Relaxed structures from a DFT study of the reaction GeH4(g) + Cl* → H* + GeH3Cl(g) (exchange with a surface group; the two bonds swap partners) at a surface Si atom on Cl-covered Si0.75Ge0.25(001)-2×1, strained to the lattice of Si (−1.0%)

They can include metastable forms and reference structures, such as a clean host or a free molecule. Learned potentials proposed many of the starting structures, and made any amorphous part.

A slab (Cl16Ge27H32Si85), relaxed in r2SCAN+rVV10 with the first 64 atoms held:
160
Lattice="15.3748 0 0 0 15.3748 0 0 0 27.5" pbc="T T F"
H 1.922 0.796 6.033
H 5.766 0.796 6.033
H 9.609 0.796 6.033
H 13.453 0.758 6
H 1.922 3.047 6.033
H 5.766 3.047 6.033
H 9.609 3.047 6.033
H 13.453 3.085 6
H 1.922 4.64 6.033
H 5.766 4.64 6.033
H 9.609 4.602 6
H 13.453 4.602 6
H 1.922 6.891 6.033
H 5.766 6.891 6.033
H 9.609 6.929 6
H 13.453 6.929 6
H 1.922 8.446 6
H 5.766 8.483 6.033
H 9.609 8.483 6.033
H 13.453 8.483 6.033
H 5.766 10.735 6.033
H 9.609 10.735 6.033
H 13.453 10.735 6.033
H 1.922 10.773 6
H 1.922 12.327 6.033
H 5.766 12.327 6.033
H 9.609 12.327 6.033
H 13.453 12.327 6.033
H 1.922 14.579 6.033
H 5.766 14.579 6.033
H 9.609 14.579 6.033
H 13.453 14.579 6.033
Si 1.922 1.922 7.009
Si 5.766 1.922 7.009
Si 9.609 1.922 7.009
Ge 13.453 1.922 7.009
Si 1.922 5.766 7.009
Si 5.766 5.766 7.009
Ge 9.609 5.766 7.009
Ge 13.453 5.766 7.009
Ge 1.922 9.609 7.009
Si 5.766 9.609 7.009
Si 9.609 9.609 7.009
Si 13.453 9.609 7.009
Si 1.922 13.453 7.009
Si 5.766 13.453 7.009
Si 9.609 13.453 7.009
Si 13.453 13.453 7.009
Si 0 1.922 8.391
Ge 3.844 1.922 8.391
Si 7.687 1.922 8.391
Si 11.531 1.922 8.391
Ge 0 5.766 8.391
Si 3.844 5.766 8.391
Si 7.687 5.766 8.391
Si 11.531 5.766 8.391
Si 0 9.609 8.391
Si 3.844 9.609 8.391
Si 7.687 9.609 8.391
Si 11.531 9.609 8.391
Ge 0 13.453 8.391
Ge 3.844 13.453 8.391
Si 7.687 13.453 8.391
Si 11.531 13.453 8.391
Si 7.637 3.847 9.739
Si 11.574 3.844 9.74
Si 7.686 11.529 9.741
Si 11.543 11.531 9.742
Si 7.663 0 9.759
Ge 11.561 -0.001 9.794
Si 15.349 0.025 9.779
Si 15.346 3.819 9.775
Si 3.855 3.869 9.77
Si 0.006 7.713 9.763
Si 3.861 7.69 9.751
Ge 7.655 7.686 9.793
Ge 11.544 7.688 9.78
Si 3.853 11.508 9.764
Si 15.372 11.505 9.766
Ge 3.87 15.371 9.843
Si 1.883 0.006 11.115
Si 1.912 3.846 11.068
Ge 9.604 3.846 11.069
Si 1.931 7.69 11.067
Si 9.608 7.693 11.13
Si 1.926 11.523 11.074
Si 9.613 11.529 11.056
Si 9.579 15.371 11.09
Si 13.485 0.009 11.235
Si 5.757 3.85 11.17
Si 13.446 3.81 11.191
Si 5.724 7.688 11.201
Ge 13.496 7.713 11.24
Ge 13.456 11.533 11.212
Ge 5.776 11.551 11.204
Si 5.81 15.353 11.235
Si 1.907 1.94 12.412
Si 9.605 1.902 12.428
Si 1.902 5.766 12.398
Si 9.62 5.779 12.444
Si 1.921 9.603 12.408
Si 9.627 9.628 12.42
Si 1.921 13.444 12.413
Si 9.594 13.443 12.391
Ge 5.743 1.934 12.618
Si 13.424 1.922 12.616
Ge 5.73 5.762 12.624
Si 13.488 13.477 12.623
Ge 13.463 5.723 12.658
Ge 5.773 9.584 12.664
Si 13.46 9.627 12.68
Si 5.792 13.47 12.654
Ge 0.055 1.944 13.934
Si 11.436 1.919 13.892
Si 3.717 1.966 13.892
Si 0.118 5.763 13.926
Si 3.703 5.763 13.899
Si 11.432 5.769 13.928
Si 0.1 9.608 13.904
Si 3.728 9.566 13.911
Si 7.821 9.619 13.923
Si 11.448 9.609 13.913
Si 0.095 13.44 13.902
Si 7.798 13.434 13.905
Si 3.769 13.457 13.874
Ge 11.461 13.455 13.901
Ge 7.773 1.886 13.963
Ge 7.775 5.814 13.963
Ge 3.115 0.011 15.122
Si 10.827 0.019 15.142
Si 10.906 3.838 15.148
Si 3.138 3.859 15.138
Si 0.704 7.693 15.131
Si 3.115 7.669 15.135
Si 10.848 7.695 15.144
Si 0.664 11.526 15.137
Ge 3.118 11.526 15.129
Si 8.408 11.532 15.134
Si 10.821 11.512 15.141
Si 0.664 15.35 15.146
Ge 8.459 3.846 15.222
Si 0.733 3.873 15.176
Si 8.437 7.746 15.182
Si 8.418 15.316 15.167
Cl 11.697 3.819 17.043
Cl 3.915 3.853 17.038
Cl 3.883 0.013 17.142
Cl 11.552 0.019 17.065
Cl 0.058 3.882 17.117
Cl 3.845 7.664 17.055
Cl 11.586 7.701 17.065
Cl 15.362 7.7 17.059
Cl 7.746 7.76 17.116
Cl 7.691 11.54 17.06
Cl 11.518 11.529 17.075
Cl 15.315 11.52 17.057
Cl 7.728 15.294 17.099
Cl 15.339 15.336 17.075
Cl 3.868 11.537 17.155
Cl 7.776 3.844 17.271

A slab (Cl16Ge28H36Si85), relaxed in r2SCAN+rVV10 with the first 64 atoms held:
165
Lattice="15.3748 0 0 0 15.3748 0 0 0 27.5" pbc="T T F"
H 1.922 0.796 6.033
H 5.766 0.796 6.033
H 9.609 0.796 6.033
H 13.453 0.758 6
H 1.922 3.047 6.033
H 5.766 3.047 6.033
H 9.609 3.047 6.033
H 13.453 3.085 6
H 1.922 4.64 6.033
H 5.766 4.64 6.033
H 9.609 4.602 6
H 13.453 4.602 6
H 1.922 6.891 6.033
H 5.766 6.891 6.033
H 9.609 6.929 6
H 13.453 6.929 6
H 1.922 8.446 6
H 5.766 8.483 6.033
H 9.609 8.483 6.033
H 13.453 8.483 6.033
H 5.766 10.735 6.033
H 9.609 10.735 6.033
H 13.453 10.735 6.033
H 1.922 10.773 6
H 1.922 12.327 6.033
H 5.766 12.327 6.033
H 9.609 12.327 6.033
H 13.453 12.327 6.033
H 1.922 14.579 6.033
H 5.766 14.579 6.033
H 9.609 14.579 6.033
H 13.453 14.579 6.033
Si 1.922 1.922 7.009
Si 5.766 1.922 7.009
Si 9.609 1.922 7.009
Ge 13.453 1.922 7.009
Si 1.922 5.766 7.009
Si 5.766 5.766 7.009
Ge 9.609 5.766 7.009
Ge 13.453 5.766 7.009
Ge 1.922 9.609 7.009
Si 5.766 9.609 7.009
Si 9.609 9.609 7.009
Si 13.453 9.609 7.009
Si 1.922 13.453 7.009
Si 5.766 13.453 7.009
Si 9.609 13.453 7.009
Si 13.453 13.453 7.009
Si 0 1.922 8.391
Ge 3.844 1.922 8.391
Si 7.687 1.922 8.391
Si 11.531 1.922 8.391
Ge 0 5.766 8.391
Si 3.844 5.766 8.391
Si 7.687 5.766 8.391
Si 11.531 5.766 8.391
Si 0 9.609 8.391
Si 3.844 9.609 8.391
Si 7.687 9.609 8.391
Si 11.531 9.609 8.391
Ge 0 13.453 8.391
Ge 3.844 13.453 8.391
Si 7.687 13.453 8.391
Si 11.531 13.453 8.391
Si 7.637 3.847 9.739
Si 11.574 3.844 9.74
Si 7.686 11.529 9.741
Si 11.543 11.531 9.742
Si 7.663 0 9.759
Ge 11.562 -0.001 9.794
Si 15.35 0.025 9.779
Si 15.346 3.819 9.775
Si 3.855 3.869 9.77
Si 0.006 7.713 9.763
Si 3.861 7.69 9.751
Ge 7.655 7.686 9.793
Ge 11.544 7.689 9.78
Si 3.853 11.508 9.764
Si 15.373 11.505 9.766
Ge 3.87 15.371 9.843
Si 1.883 0.006 11.115
Si 1.912 3.846 11.068
Ge 9.603 3.845 11.068
Si 1.931 7.69 11.067
Si 9.608 7.694 11.13
Si 1.926 11.522 11.075
Si 9.613 11.529 11.056
Si 9.579 15.372 11.09
Si 13.485 0.009 11.235
Si 5.757 3.85 11.17
Si 13.447 3.809 11.191
Si 5.725 7.688 11.201
Ge 13.496 7.713 11.24
Ge 13.456 11.533 11.212
Ge 5.776 11.55 11.204
Si 5.811 15.353 11.235
Si 1.907 1.94 12.412
Si 9.605 1.902 12.428
Si 1.902 5.766 12.399
Si 9.62 5.779 12.443
Si 1.921 9.603 12.408
Si 9.626 9.628 12.42
Si 1.921 13.443 12.413
Si 9.595 13.443 12.391
Ge 5.744 1.933 12.618
Si 13.425 1.922 12.617
Ge 5.73 5.762 12.624
Si 13.489 13.477 12.623
Ge 13.464 5.723 12.658
Ge 5.774 9.584 12.665
Si 13.46 9.627 12.68
Si 5.792 13.469 12.654
Ge 0.055 1.944 13.935
Si 11.437 1.919 13.892
Si 3.718 1.967 13.891
Si 0.119 5.763 13.928
Si 3.704 5.764 13.899
Si 11.432 5.768 13.926
Si 0.1 9.608 13.904
Si 3.728 9.566 13.911
Si 7.821 9.619 13.924
Si 11.449 9.61 13.912
Si 0.095 13.44 13.903
Si 7.799 13.434 13.905
Si 3.77 13.457 13.873
Ge 11.461 13.455 13.901
Ge 7.773 1.887 13.964
Ge 7.776 5.812 13.962
Ge 3.117 0.011 15.122
Si 10.828 0.019 15.141
Si 10.907 3.839 15.148
Si 3.139 3.859 15.138
Si 0.704 7.693 15.132
Si 3.115 7.67 15.135
Si 10.849 7.695 15.14
Si 0.664 11.526 15.138
Ge 3.119 11.526 15.128
Si 8.409 11.533 15.135
Si 10.823 11.512 15.142
Si 0.665 15.35 15.147
Ge 8.46 3.846 15.223
Si 0.733 3.873 15.177
Si 8.439 7.744 15.181
Si 8.419 15.316 15.167
Cl 11.7 3.821 17.042
Cl 3.917 3.854 17.038
Cl 3.888 0.013 17.14
Cl 11.554 0.019 17.065
Cl 0.06 3.882 17.119
Cl 3.847 7.664 17.055
Cl 11.594 7.698 17.059
Cl 15.36 7.7 17.06
Cl 7.755 7.753 17.117
Cl 7.687 11.543 17.058
Cl 11.526 11.528 17.074
Cl 15.317 11.519 17.059
Cl 7.73 15.295 17.099
Cl 15.342 15.336 17.076
Cl 3.869 11.537 17.155
Cl 7.775 3.845 17.271
H 9.425 9.885 19.185
H 11.766 9.577 19.941
H 10.115 7.739 20.226
Ge 10.311 9.247 20.242
H 9.947 9.79 21.616

A slab (Cl15Ge27H33Si85), relaxed in r2SCAN+rVV10 with the first 64 atoms held:
160
Lattice="15.3748 0 0 0 15.3748 0 0 0 27.5" pbc="T T F"
H 1.922 0.796 6.033
H 5.766 0.796 6.033
H 9.609 0.796 6.033
H 13.453 0.758 6
H 1.922 3.047 6.033
H 5.766 3.047 6.033
H 9.609 3.047 6.033
H 13.453 3.085 6
H 1.922 4.64 6.033
H 5.766 4.64 6.033
H 9.609 4.602 6
H 13.453 4.602 6
H 1.922 6.891 6.033
H 5.766 6.891 6.033
H 9.609 6.929 6
H 13.453 6.929 6
H 1.922 8.446 6
H 5.766 8.483 6.033
H 9.609 8.483 6.033
H 13.453 8.483 6.033
H 5.766 10.735 6.033
H 9.609 10.735 6.033
H 13.453 10.735 6.033
H 1.922 10.773 6
H 1.922 12.327 6.033
H 5.766 12.327 6.033
H 9.609 12.327 6.033
H 13.453 12.327 6.033
H 1.922 14.579 6.033
H 5.766 14.579 6.033
H 9.609 14.579 6.033
H 13.453 14.579 6.033
Si 1.922 1.922 7.009
Si 5.766 1.922 7.009
Si 9.609 1.922 7.009
Ge 13.453 1.922 7.009
Si 1.922 5.766 7.009
Si 5.766 5.766 7.009
Ge 9.609 5.766 7.009
Ge 13.453 5.766 7.009
Ge 1.922 9.609 7.009
Si 5.766 9.609 7.009
Si 9.609 9.609 7.009
Si 13.453 9.609 7.009
Si 1.922 13.453 7.009
Si 5.766 13.453 7.009
Si 9.609 13.453 7.009
Si 13.453 13.453 7.009
Si 0 1.922 8.391
Ge 3.844 1.922 8.391
Si 7.687 1.922 8.391
Si 11.531 1.922 8.391
Ge 0 5.766 8.391
Si 3.844 5.766 8.391
Si 7.687 5.766 8.391
Si 11.531 5.766 8.391
Si 0 9.609 8.391
Si 3.844 9.609 8.391
Si 7.687 9.609 8.391
Si 11.531 9.609 8.391
Ge 0 13.453 8.391
Ge 3.844 13.453 8.391
Si 7.687 13.453 8.391
Si 11.531 13.453 8.391
Si 7.637 3.846 9.739
Si 11.574 3.843 9.74
Si 7.686 11.53 9.74
Si 11.544 11.532 9.742
Si 7.662 0 9.759
Ge 11.558 -0.001 9.795
Si 15.349 0.025 9.779
Si 15.345 3.819 9.776
Si 3.857 3.869 9.771
Si 0.006 7.713 9.763
Si 3.861 7.689 9.751
Ge 7.656 7.686 9.792
Ge 11.546 7.688 9.778
Si 3.854 11.508 9.764
Si 15.372 11.505 9.766
Ge 3.87 15.371 9.844
Si 1.882 0.006 11.115
Si 1.912 3.845 11.067
Ge 9.604 3.844 11.068
Si 1.931 7.689 11.065
Si 9.611 7.693 11.126
Si 1.926 11.523 11.073
Si 9.614 11.531 11.054
Si 9.576 15.371 11.095
Si 13.484 0.009 11.234
Si 13.446 3.812 11.193
Si 5.759 3.851 11.172
Si 5.725 7.688 11.199
Ge 13.497 7.713 11.24
Ge 5.778 11.55 11.205
Ge 13.455 11.532 11.214
Si 5.811 15.353 11.236
Si 1.906 1.94 12.412
Si 9.601 1.903 12.431
Si 1.901 5.765 12.398
Si 9.62 5.778 12.439
Si 1.921 9.602 12.406
Si 9.629 9.629 12.411
Si 1.92 13.443 12.413
Si 9.59 13.441 12.395
Ge 5.743 1.933 12.62
Si 13.423 1.922 12.616
Ge 5.734 5.764 12.625
Si 13.488 13.476 12.623
Ge 13.46 5.726 12.662
Ge 5.78 9.583 12.664
Si 13.459 9.625 12.682
Si 5.792 13.469 12.656
Ge 0.054 1.944 13.935
Si 11.435 1.92 13.892
Si 3.717 1.966 13.891
Si 0.119 5.765 13.928
Si 3.705 5.762 13.895
Si 11.426 5.773 13.929
Si 0.101 9.607 13.905
Si 3.731 9.567 13.903
Si 7.831 9.606 13.917
Si 11.444 9.606 13.912
Si 0.094 13.44 13.903
Si 7.795 13.429 13.915
Si 3.768 13.457 13.872
Ge 11.46 13.456 13.9
Ge 7.77 1.885 13.972
Ge 7.783 5.823 13.961
Ge 3.115 0.011 15.121
Si 10.829 0.02 15.141
Si 10.905 3.839 15.146
Si 3.138 3.859 15.137
Si 0.709 7.693 15.133
Si 3.122 7.671 15.128
Si 10.831 7.698 15.149
Si 0.666 11.526 15.136
Ge 3.12 11.524 15.124
Si 8.408 11.518 15.13
Si 10.822 11.511 15.138
Si 0.663 15.351 15.147
Si 0.733 3.873 15.176
Ge 8.458 3.854 15.216
Si 8.429 7.748 15.205
Si 8.42 15.313 15.172
H 7.913 7.765 16.599
Cl 11.698 3.82 17.041
Cl 3.914 3.85 17.038
Cl 3.874 7.667 17.044
Cl 3.887 0.012 17.139
Cl 11.557 0.02 17.064
Cl 0.063 3.882 17.119
Cl 0.001 7.7 17.065
Cl 11.612 7.705 17.057
Cl 3.878 11.528 17.149
Cl 7.699 11.462 17.062
Cl 11.52 11.528 17.073
Cl 15.321 11.52 17.058
Cl 7.736 15.286 17.106
Cl 15.341 15.338 17.076
Cl 7.779 3.914 17.269
